Relaxed point defects in ZrSc3Ge3 (R3c)

Each is one defect in a periodic cell, named by the atoms that it adds and removes. Nearby atoms may have rearranged, and its site needn't be the most stable one. Unless it was free, the lattice is the bulk crystal's, which may come from another functional.

One Sc vacancy (Ge24Sc23Zr8), relaxed in r2SCAN:
55
Lattice="-5.8628 -3.3849 -9.4036 -5.8628 3.3849 9.4036 0 0 -28.2108" pbc="T T T"
Zr -5.892 -3.332 -36.605
Ge -7.324 -1.712 -31.229
Sc -2.939 -0.759 -29.714
Sc -6.678 -0.424 -28.592
Ge -4.425 -1.681 -27.644
Sc -8.782 -0.75 -26.195
Zr -5.85 -3.352 -26.048
Ge -2.243 0.42 -25.223
Sc -5.066 -0.425 -24.979
Ge -7.32 -1.655 -24.091
Sc -7.973 1.264 -23.835
Zr -0.015 0.001 -23.719
Ge -5.032 1.328 -22.895
Sc -2.937 -0.728 -22.665
Zr -5.878 -3.344 -22.5
Ge -9.513 0.419 -21.753
Sc -6.645 -0.41 -21.466
Ge -4.403 -1.684 -20.576
Sc -3.703 1.242 -20.307
Zr -11.701 0.012 -20.2
Ge -6.599 1.312 -19.378
Sc -8.784 -0.847 -19.105
Zr -5.865 -3.38 -19.008
Ge -2.163 0.448 -18.235
Sc -5.059 -0.441 -17.967
Ge -7.272 -1.751 -17.019
Sc -8.024 1.24 -16.801
Ge -5.126 1.302 -15.891
Sc -2.939 -0.783 -15.605
Ge -9.541 0.441 -14.69
Sc -6.704 -0.426 -14.466
Ge -4.495 -1.578 -13.52
Sc -3.731 1.234 -13.253
Ge -6.606 1.297 -12.351
Sc -8.784 -0.742 -12.088
Zr -5.85 -3.368 -11.929
Ge -2.201 0.338 -11.185
Sc -5.072 -0.431 -10.896
Ge -7.331 -1.666 -9.986
Sc -7.97 1.248 -9.731
Ge -5.161 1.258 -8.766
Sc -2.934 -0.778 -8.537
Ge -9.545 0.482 -7.73
Sc -6.838 -0.455 -7.181
Ge -4.435 -1.656 -6.456
Sc -3.72 1.248 -6.192
Zr -11.526 -0.036 -5.985
Ge -6.518 1.391 -5.293
Ge -2.162 0.439 -4.119
Sc -5.06 -0.442 -3.854
Sc -8.091 1.075 -2.885
Ge -5.116 1.299 -1.786
Ge -9.544 0.44 -0.62
Sc -3.723 1.232 0.861
Ge -6.568 1.316 1.758
